Relaxed surfaces of Ba3Bi2O (Pbam)

Miller indices refer to the conventional cell with roughly a = 12.6 Å, b = 12.8 Å, c = 5.2 Å. A slab's termination, or an adsorbate's site, needn't be the most stable one. Unless it was free, the lattice is the bulk crystal's, which may come from another functional.

A (111) slab (36 Ba, 24 Bi and 12 O atoms), relaxed in r2SCAN+rVV10:
72
Lattice="13.6462 0 0 1.9214 13.8138 0 0 0 28.9956" pbc="T T F"
Bi 12.425 12.737 7.909
Ba 8.972 2.117 8.132
Bi 6.704 5.089 8.29
Ba 8.98 11.454 8.437
O 9.93 9.352 8.646
Ba 1.103 5.408 8.817
Ba 12.208 9.37 9.172
Bi 5.667 10.077 9.378
Ba 5.294 2.326 9.566
Bi 12.002 3.052 9.659
Ba 8.528 7.73 9.836
Ba 0.853 0.546 9.875
O 7.671 1.845 10.227
O 2.085 7.002 10.16
Bi 6.017 12.823 10.537
Bi 11.637 5.927 10.561
Ba 4.464 6.81 10.57
Ba 12.919 13.454 11.182
Ba 8.625 3.894 11.404
Bi 2.383 3.406 11.464
Ba 2.813 10.893 11.532
O 15.402 13.164 11.685
Bi 10.356 11.026 11.982
Ba 6.973 0.345 12.329
Ba 14.539 6.894 12.399
O 7.964 7.625 12.569
Bi 5.116 3.848 12.812
Ba 6.999 9.943 12.835
Bi 13.097 10.082 12.759
Ba 12.877 3.522 13.218
Ba 10.318 7.691 13.473
Ba 3.339 0.726 13.762
Bi 3.779 8.32 13.997
Bi 9.958 1.397 14.068
O 5.647 0.258 14.528
O 13.96 5.402 14.468
Ba 6.761 6.45 14.495
Ba 14.768 13.023 14.5
Bi 9.649 4.263 14.928
Bi 4.103 11.154 14.999
Ba 2.622 4.933 15.233
Ba 11.21 11.782 15.523
Ba 6.73 2.138 15.778
Bi 0.845 1.812 16.183
Bi 8.431 9.392 16.237
Ba 14.53 9.53 16.16
O 13.564 11.849 16.426
Ba 6.989 12.579 16.597
Ba 12.634 5.315 16.667
Bi 11.172 8.447 17.013
O 6.126 6.309 17.311
Bi 3.577 2.254 17.532
Ba 5.069 8.581 17.464
Ba 10.982 1.766 17.592
Ba 8.61 6.02 17.814
Ba 3.418 12.664 18.426
Bi 9.891 13.547 18.435
Bi 1.865 6.65 18.459
O 11.936 3.815 18.769
O 5.797 12.471 18.836
Ba 5.108 5.114 19.121
Ba 13.001 11.743 19.16
Bi 7.605 2.608 19.337
Ba 0.667 3.334 19.429
Bi 2.215 9.396 19.618
Ba 9.32 10.104 19.824
Ba 4.857 0.251 20.179
O 11.598 10.122 20.35
Ba 12.548 8.02 20.559
Bi 12.903 0.571 20.706
Ba 10.635 3.543 20.864
Bi 9.103 6.737 21.087

A (320) slab (36 Ba, 24 Bi and 12 O atoms), relaxed in r2SCAN+rVV10 with the first 28 atoms held:
72
Lattice="5.1205 0 0 0 46.4181 0 0 0 26.4241" pbc="T T F"
O 2.56 7.372 11.213
Ba 2.56 19.785 11.435
Ba 2.56 4.879 11.454
O 2.56 17.292 11.676
Bi 0 43.909 11.796
Bi 0 10.973 12.123
O 2.56 40.79 12.12
Bi 0 22.39 12.246
Ba 0 40.101 12.169
Ba 0 16.968 12.286
Ba 2.56 0.083 12.353
Bi 0 36.626 12.493
Ba 2.56 29.06 12.949
Ba 2.56 33.914 12.992
Ba 2.56 8.521 13.432
Ba 2.56 13.375 13.475
Bi 0 5.81 13.931
Ba 0 25.467 14.138
Ba 2.56 42.352 14.071
Bi 0 20.046 14.178
O 2.56 1.645 14.304
Ba 0 2.334 14.255
Bi 0 31.462 14.301
Bi 0 44.945 14.629
O 2.56 25.143 14.748
Ba 2.56 22.65 14.989
Ba 2.56 37.556 14.97
O 2.56 35.063 15.211
Ba 2.56 2.129 8.168
Bi 0 25.942 8.422
O 2.56 46.171 8.363
Ba 0 21.759 8.612
Bi 0 4.554 8.718
Bi 0 39.718 8.732
Ba 0 45.578 8.705
Bi 0 18.353 8.894
Ba 2.56 28.33 9.036
O 2.56 22.126 9.26
Ba 2.56 16.194 9.492
Ba 2.56 37.29 9.748
Ba 2.56 11.399 9.755
Ba 2.56 41.889 9.959
Ba 2.56 24.159 10.43
Bi 0 34.569 10.354
Bi 0 13.637 10.476
Ba 0 7.563 10.595
Ba 0 31.042 10.634
Bi 0 2.243 10.694
O 2.56 30.255 10.723
Bi 0 27.221 11.163
Bi 0 15.214 15.261
O 2.56 12.18 15.701
Bi 0 40.193 15.73
Ba 0 11.393 15.79
Ba 0 34.872 15.829
Bi 0 28.799 15.949
Ba 2.56 18.276 15.994
Bi 0 7.866 16.07
Ba 2.56 0.546 16.465
Ba 2.56 5.145 16.676
Ba 2.56 31.036 16.669
Ba 2.56 26.241 16.932
O 2.56 20.31 17.164
Ba 2.56 14.105 17.388
Bi 0 24.082 17.53
Bi 0 2.717 17.693
Bi 0 37.881 17.707
Ba 0 43.275 17.72
Ba 0 20.677 17.812
Bi 0 16.493 18.003
O 2.56 42.682 18.061
Ba 2.56 40.306 18.256
